Relaxed structures: Im-3m Na(110) on Pm-3m CoAl(110)

8 cells of Na(110) on 9 of CoAl(110), with [001] along [2-21]; the film is strained by +1.0% and +1.0% in the plane and −0.6% along its normal. The learned potential PET-MAD placed the film on the substrate, for up to three pairs of terminations. DFT then relaxed up to 6 Å on each side of the interface, with the rest of the substrate held and the rest of the film rigid, and the same atoms of each slab alone.

The interface (Al54Co54Na32), relaxed in r2SCAN+rVV10:
140
Lattice="2.8165 7.9663 0 -11.266 3.9832 0 0 0 34.56" pbc="T T F"
Al -9.857 3.988 6.512
Al -7.041 3.988 6.512
Al -4.224 3.988 6.512
Al -1.408 3.988 6.512
Al 1.409 3.988 6.512
Al -7.041 7.971 6.512
Al -4.224 7.971 6.512
Al -1.408 7.971 6.512
Al 1.409 7.971 6.512
Co -5.632 1.994 6.67
Co -2.816 1.994 6.67
Co 0.001 1.994 6.67
Co -8.449 5.978 6.67
Co -5.632 5.978 6.67
Co -2.816 5.978 6.67
Co 0.001 5.978 6.67
Co -8.449 9.961 6.67
Co -5.632 9.961 6.67
Co 0 -0.001 8.607
Al -4.225 1.991 8.561
Al -1.408 1.991 8.561
Co -8.449 3.982 8.607
Co -5.633 3.982 8.607
Co -2.816 3.982 8.607
Co 0.001 3.982 8.607
Al -9.858 5.974 8.561
Al -7.041 5.974 8.561
Al -4.225 5.974 8.561
Al -1.408 5.974 8.561
Al 1.408 5.974 8.561
Co -8.449 7.966 8.607
Co -5.633 7.966 8.607
Co -2.816 7.966 8.607
Co 0.001 7.966 8.607
Al -7.041 9.957 8.561
Al -4.225 9.957 8.561
Co -5.633 1.992 10.565
Co -2.816 1.992 10.565
Co 0 1.991 10.565
Al -9.858 3.983 10.555
Al -7.042 3.983 10.555
Al -4.225 3.983 10.555
Al -1.409 3.983 10.555
Al 1.408 3.983 10.555
Co -8.449 5.975 10.565
Co -5.633 5.975 10.565
Co -2.816 5.975 10.565
Co 0 5.975 10.565
Al -7.042 7.966 10.555
Al -4.225 7.966 10.555
Al -1.409 7.966 10.555
Al 1.408 7.966 10.555
Co -8.449 9.958 10.565
Co -5.633 9.958 10.565
Al -4.222 1.993 12.552
Al -1.408 1.992 12.554
Co -11.265 3.983 12.556
Co -8.451 3.983 12.557
Co -5.631 3.983 12.557
Co -2.818 3.983 12.557
Co -0.002 3.984 12.551
Al -9.86 5.973 12.552
Al -7.038 5.973 12.555
Al -4.224 5.973 12.557
Al -1.411 5.974 12.556
Al 1.41 5.975 12.556
Co -8.446 7.965 12.551
Co -5.633 7.966 12.555
Co -2.82 7.967 12.551
Co 0.002 7.965 12.55
Al -7.042 9.959 12.557
Al -4.228 9.959 12.555
Co -5.631 1.993 14.512
Co -2.813 1.992 14.521
Co -0.003 1.991 14.522
Al 1.41 3.986 14.543
Co -8.452 5.972 14.512
Co -5.629 5.973 14.528
Co -2.821 5.973 14.53
Co 0 5.974 14.52
Al -1.411 7.962 14.543
Co -8.445 9.959 14.53
Co -5.637 9.959 14.529
Al -9.859 3.982 14.583
Al -7.042 3.983 14.568
Al -4.223 3.983 14.583
Al -1.414 3.983 14.569
Al -7.031 7.969 14.568
Al -4.235 7.963 14.57
Al 1.414 7.966 14.567
Co -0.011 0.007 16.516
Co -8.439 3.979 16.512
Co -5.643 3.987 16.511
Co -2.808 3.976 16.519
Co 0.023 3.986 16.46
Al -7.067 5.98 16.541
Co -8.456 7.974 16.454
Co -5.633 7.966 16.532
Co -2.81 7.958 16.458
Co -0.022 7.962 16.457
Al -4.199 9.953 16.546
Al -4.223 1.972 16.562
Al -1.408 1.991 16.608
Al -9.858 5.993 16.566
Al -4.224 5.968 16.623
Al -1.399 5.968 16.595
Al 1.4 5.981 16.594
Al -7.045 9.964 16.623
Na -4.272 3.381 19.138
Na -0.844 3.97 19.092
Na -9.847 4.536 19.131
Na -2.704 7.335 19.148
Na 0.799 7.964 19.093
Na -8.604 8.546 19.141
Na -6.202 6.061 19.291
Na -5.107 9.794 19.288
Na -0.011 5.951 22.237
Na -1.416 1.967 22.257
Na -7.057 3.955 22.262
Na -3.5 5.022 22.277
Na -9.191 6.877 22.286
Na -2.096 9.006 22.287
Na -7.791 10.853 22.276
Na -5.643 7.936 22.361
Na -4.238 2.962 25.325
Na -0.717 3.958 25.325
Na -9.871 4.954 25.325
Na -6.35 5.949 25.325
Na -2.829 6.945 25.325
Na 0.691 7.941 25.325
Na -8.463 8.937 25.325
Na -4.942 9.932 25.325
Na -1.421 1.97 28.262
Na -7.054 3.962 28.262
Na -3.533 4.958 28.262
Na -0.013 5.953 28.262
Na -9.166 6.949 28.262
Na -5.646 7.945 28.262
Na -2.125 8.941 28.262
Na -7.758 10.932 28.262

The strained slab of Im-3m Na(110) alone (Na32), relaxed in r2SCAN+rVV10:
32
Lattice="2.8165 7.9663 0 -11.266 3.9832 0 0 0 22.4" pbc="T T F"
Na -4.236 2.963 6.841
Na -0.712 3.968 6.828
Na -6.346 5.953 6.826
Na -2.829 6.956 6.833
Na -8.461 8.936 6.827
Na -4.936 9.948 6.842
Na -9.87 4.967 6.85
Na 0.703 7.938 6.851
Na -1.424 1.972 9.702
Na -7.062 3.958 9.71
Na -3.539 4.955 9.701
Na -0.018 5.95 9.706
Na -9.175 6.946 9.705
Na -5.651 7.948 9.705
Na -2.133 8.94 9.71
Na -7.763 10.93 9.703
Na -4.237 2.965 12.637
Na -0.716 3.961 12.637
Na -9.87 4.957 12.637
Na -6.349 5.952 12.637
Na -2.828 6.948 12.637
Na 0.692 7.944 12.637
Na -8.461 8.94 12.637
Na -4.941 9.936 12.637
Na -1.42 1.973 15.574
Na -7.053 3.965 15.574
Na -3.532 4.961 15.574
Na -0.012 5.957 15.574
Na -9.165 6.952 15.574
Na -5.645 7.948 15.574
Na -2.124 8.944 15.574
Na -7.757 10.935 15.574
